Relaxed structures from a DFT study of an adlayer of Cp on Hf/N-terminated HfN(100)

They can include metastable forms and reference structures, such as a clean host or a free molecule. Learned potentials proposed many of the starting structures, and made any amorphous part.

A slab (35 C, 35 H, 60 Hf and 60 N atoms), relaxed in rev-vdW-DF2 with the first 60 atoms held:
190
Lattice="13.205 0 0 -6.2141 11.6514 0 0 0 25" pbc="T T F"
N 0.01 0 6
Hf 8.166 0.388 6
N 3.117 0.777 6
Hf 11.273 1.165 6
N 6.224 1.554 6
Hf 1.175 1.942 6
N 9.331 2.33 6
Hf 4.282 2.719 6
N -0.767 3.107 6
Hf 7.389 3.495 6
N 2.34 3.884 6
Hf 10.496 4.272 6
N 5.447 4.661 6
Hf 0.398 5.049 6
N 8.554 5.437 6
Hf 3.505 5.826 6
N -1.544 6.214 6
Hf 6.613 6.603 6
N 1.563 6.991 6
Hf -3.485 7.379 6
N 4.671 7.768 6
Hf -0.378 8.156 6
N 7.778 8.544 6
Hf 2.729 8.933 6
N -2.32 9.321 6
Hf 5.836 9.71 6
N 0.787 10.098 6
Hf -4.262 10.486 6
N 3.894 10.875 6
Hf -1.155 11.263 6
Hf 0.01 0 8.265
N 8.166 0.388 8.265
Hf 3.117 0.777 8.265
N 11.273 1.165 8.265
Hf 6.224 1.554 8.265
N 1.175 1.942 8.265
Hf 9.331 2.33 8.265
N 4.282 2.719 8.265
Hf -0.767 3.107 8.265
N 7.389 3.495 8.265
Hf 2.34 3.884 8.265
N 10.496 4.272 8.265
Hf 5.447 4.661 8.265
N 0.398 5.049 8.265
Hf 8.554 5.437 8.265
N 3.505 5.826 8.265
Hf -1.544 6.214 8.265
N 6.613 6.603 8.265
Hf 1.563 6.991 8.265
N -3.485 7.379 8.265
Hf 4.671 7.768 8.265
N -0.378 8.156 8.265
Hf 7.778 8.544 8.265
N 2.729 8.933 8.265
Hf -2.32 9.321 8.265
N 5.836 9.71 8.265
Hf 0.787 10.098 8.265
N -4.262 10.486 8.265
Hf 3.894 10.875 8.265
N -1.155 11.263 8.265
Hf 8.16 0.381 10.542
Hf 11.259 1.152 10.525
Hf 1.172 1.942 10.47
Hf 4.303 2.718 10.522
Hf 7.372 3.474 10.533
Hf 10.496 4.261 10.477
Hf 0.399 5.054 10.518
Hf 3.5 5.831 10.522
Hf 6.616 6.606 10.515
Hf -3.487 7.385 10.508
Hf -0.38 8.159 10.517
Hf 2.737 8.943 10.534
Hf 5.833 9.708 10.529
Hf -4.264 10.483 10.508
Hf -1.14 11.27 10.542
N 0.007 0.001 10.62
N 3.123 0.78 10.588
N 6.227 1.548 10.621
N 9.324 2.326 10.623
N -0.768 3.103 10.635
N 2.344 3.88 10.607
N 5.444 4.669 10.602
N 8.551 5.428 10.586
N -1.548 6.211 10.618
N 1.562 7 10.602
N 4.675 7.765 10.611
N 7.779 8.548 10.606
N -2.322 9.327 10.605
N 0.787 10.089 10.633
N 3.895 10.874 10.601
N 1.175 1.95 12.596
N 10.508 4.269 12.62
N 6.669 6.605 12.735
N -3.48 7.366 12.728
N 2.772 8.939 12.728
N -4.27 10.504 12.724
Hf 0.032 0.033 12.815
N 8.161 0.381 12.829
Hf 3.094 0.786 12.781
N 11.271 1.169 12.797
Hf 9.354 2.355 12.824
N 4.286 2.738 12.76
Hf -0.762 3.099 12.833
N 7.367 3.502 12.79
Hf 2.315 3.86 12.789
Hf 5.422 4.684 12.832
N 0.397 5.047 12.808
Hf 8.578 5.413 12.774
N 3.46 5.82 12.78
Hf -1.558 6.186 12.804
Hf 1.543 6.98 12.836
Hf 4.693 7.743 12.825
N -0.426 8.127 12.752
Hf -2.349 9.333 12.807
N 5.862 9.698 12.812
N -1.169 11.259 12.835
Hf 7.812 8.56 12.856
Hf 0.77 10.054 12.858
Hf 3.919 10.895 12.913
Hf 6.247 1.552 12.96
H 5.081 2.319 14.945
H 6.379 5.026 14.988
H 8.38 7.341 14.96
H 2.712 7.639 15.025
H 6.067 7.654 14.978
H -2.443 8.515 14.971
H 3.446 9.771 14.998
C 1.639 7.786 15.144
C 1.316 0.589 15.191
C 2.543 1.312 15.178
C 9.389 3.5 15.245
C 9.046 4.892 15.209
C 5.422 5.509 15.233
C 0.255 1.516 15.265
C 2.221 2.705 15.251
C 0.815 2.822 15.318
C -2.946 5.628 15.322
C 5.273 6.964 15.28
C 8.523 8.37 15.31
C -3.362 8.999 15.342
C 0.995 9.073 15.29
H 1.516 10.034 15.349
C 3.951 10.718 15.251
H -4.989 11.164 15.334
H -1.004 11.29 15.332
H 3.519 0.89 15.442
C 5.948 1.773 15.357
H 8.679 2.69 15.44
C 10.788 3.402 15.374
C -1.878 4.716 15.406
H 12.44 1.208 15.469
H 2.93 3.507 15.477
H 8.075 5.3 15.5
H -2.883 6.694 15.513
H 11.291 2.476 15.617
H 0.293 3.736 15.567
H -0.864 5.015 15.634
H 8.39 0.388 15.738
C 0.8 6.813 15.727
H 5.996 9.893 15.701
C 5.731 0.422 15.873
H 1.081 5.77 15.866
C 5.214 10.602 15.948
C 9.415 0.094 15.951
C -0.21 8.834 15.983
C -0.351 7.462 16.225
C 4.603 4.988 16.27
C 4.392 7.254 16.345
H -0.893 9.591 16.336
C 6.644 2.465 16.433
H 6.881 3.524 16.454
C 7.854 8.787 16.501
C -3.321 9.816 16.488
H 4.562 3.944 16.572
H 4.114 8.254 16.678
H -1.165 7.002 16.78
H 6.888 8.424 16.842
H -2.508 10.466 16.804
C 3.949 6.046 16.913
C 10.207 0.583 16.978
C 5.23 11.517 16.987
C 6.325 0.313 17.117
C -4.541 9.691 17.185
C 6.874 1.585 17.468
H 12.273 0.038 17.673
H 9.933 1.385 17.663
H 3.235 5.953 17.73
H 0.192 11.06 17.718
H -4.801 10.217 18.102
H 7.397 1.812 18.396

A slab (60 Hf and 60 N atoms), relaxed in rev-vdW-DF2 with the first 60 atoms held:
120
Lattice="13.205 0 0 -6.2141 11.6514 0 0 0 25" pbc="T T F"
N 0.01 0 6
Hf 8.166 0.388 6
N 3.117 0.777 6
Hf 11.273 1.165 6
N 6.224 1.554 6
Hf 1.175 1.942 6
N 9.331 2.33 6
Hf 4.282 2.719 6
N -0.767 3.107 6
Hf 7.389 3.495 6
N 2.34 3.884 6
Hf 10.496 4.272 6
N 5.447 4.661 6
Hf 0.398 5.049 6
N 8.554 5.437 6
Hf 3.505 5.826 6
N -1.544 6.214 6
Hf 6.613 6.603 6
N 1.563 6.991 6
Hf -3.485 7.379 6
N 4.671 7.768 6
Hf -0.378 8.156 6
N 7.778 8.544 6
Hf 2.729 8.933 6
N -2.32 9.321 6
Hf 5.836 9.71 6
N 0.787 10.098 6
Hf -4.262 10.486 6
N 3.894 10.875 6
Hf -1.155 11.263 6
Hf 0.01 0 8.265
N 8.166 0.388 8.265
Hf 3.117 0.777 8.265
N 11.273 1.165 8.265
Hf 6.224 1.554 8.265
N 1.175 1.942 8.265
Hf 9.331 2.33 8.265
N 4.282 2.719 8.265
Hf -0.767 3.107 8.265
N 7.389 3.495 8.265
Hf 2.34 3.884 8.265
N 10.496 4.272 8.265
Hf 5.447 4.661 8.265
N 0.398 5.049 8.265
Hf 8.554 5.437 8.265
N 3.505 5.826 8.265
Hf -1.544 6.214 8.265
N 6.613 6.603 8.265
Hf 1.563 6.991 8.265
N -3.485 7.379 8.265
Hf 4.671 7.768 8.265
N -0.378 8.156 8.265
Hf 7.778 8.544 8.265
N 2.729 8.933 8.265
Hf -2.32 9.321 8.265
N 5.836 9.71 8.265
Hf 0.787 10.098 8.265
N -4.262 10.486 8.265
Hf 3.894 10.875 8.265
N -1.155 11.263 8.265
Hf 8.166 0.388 10.533
Hf 11.273 1.165 10.533
Hf 1.175 1.942 10.533
Hf 4.282 2.719 10.533
Hf 7.389 3.495 10.533
Hf 10.496 4.272 10.533
Hf 0.398 5.049 10.533
Hf 3.506 5.826 10.533
Hf 6.612 6.602 10.533
Hf -3.485 7.379 10.533
Hf -0.378 8.156 10.533
Hf 2.729 8.933 10.533
Hf 5.836 9.71 10.533
Hf -4.262 10.486 10.532
Hf -1.155 11.263 10.533
N 0.01 0 10.569
N 3.117 0.777 10.569
N 6.224 1.554 10.568
N 9.331 2.33 10.568
N -0.767 3.107 10.568
N 2.34 3.884 10.568
N 5.447 4.661 10.568
N 8.555 5.437 10.568
N -1.544 6.214 10.568
N 1.564 6.991 10.568
N 4.67 7.768 10.568
N 7.778 8.544 10.569
N -2.32 9.321 10.569
N 0.787 10.098 10.568
N 3.894 10.875 10.568
Hf 0.01 0 12.721
Hf 3.117 0.777 12.721
Hf 6.224 1.554 12.721
Hf 9.331 2.33 12.721
Hf -0.767 3.107 12.721
Hf 2.34 3.884 12.721
Hf 5.447 4.661 12.721
Hf 8.555 5.437 12.721
Hf -1.544 6.214 12.721
Hf 1.564 6.991 12.721
Hf 4.67 7.768 12.721
Hf 7.777 8.544 12.722
Hf -2.32 9.321 12.721
Hf 0.787 10.098 12.721
Hf 3.894 10.875 12.721
N 8.166 0.388 12.859
N 11.273 1.165 12.859
N 1.175 1.942 12.859
N 4.282 2.719 12.859
N 7.389 3.495 12.859
N 10.496 4.272 12.859
N 0.398 5.049 12.859
N 3.506 5.826 12.859
N 6.613 6.603 12.859
N -3.486 7.379 12.859
N -0.378 8.156 12.859
N 2.729 8.933 12.859
N 5.836 9.71 12.859
N -4.262 10.486 12.858
N -1.155 11.263 12.859
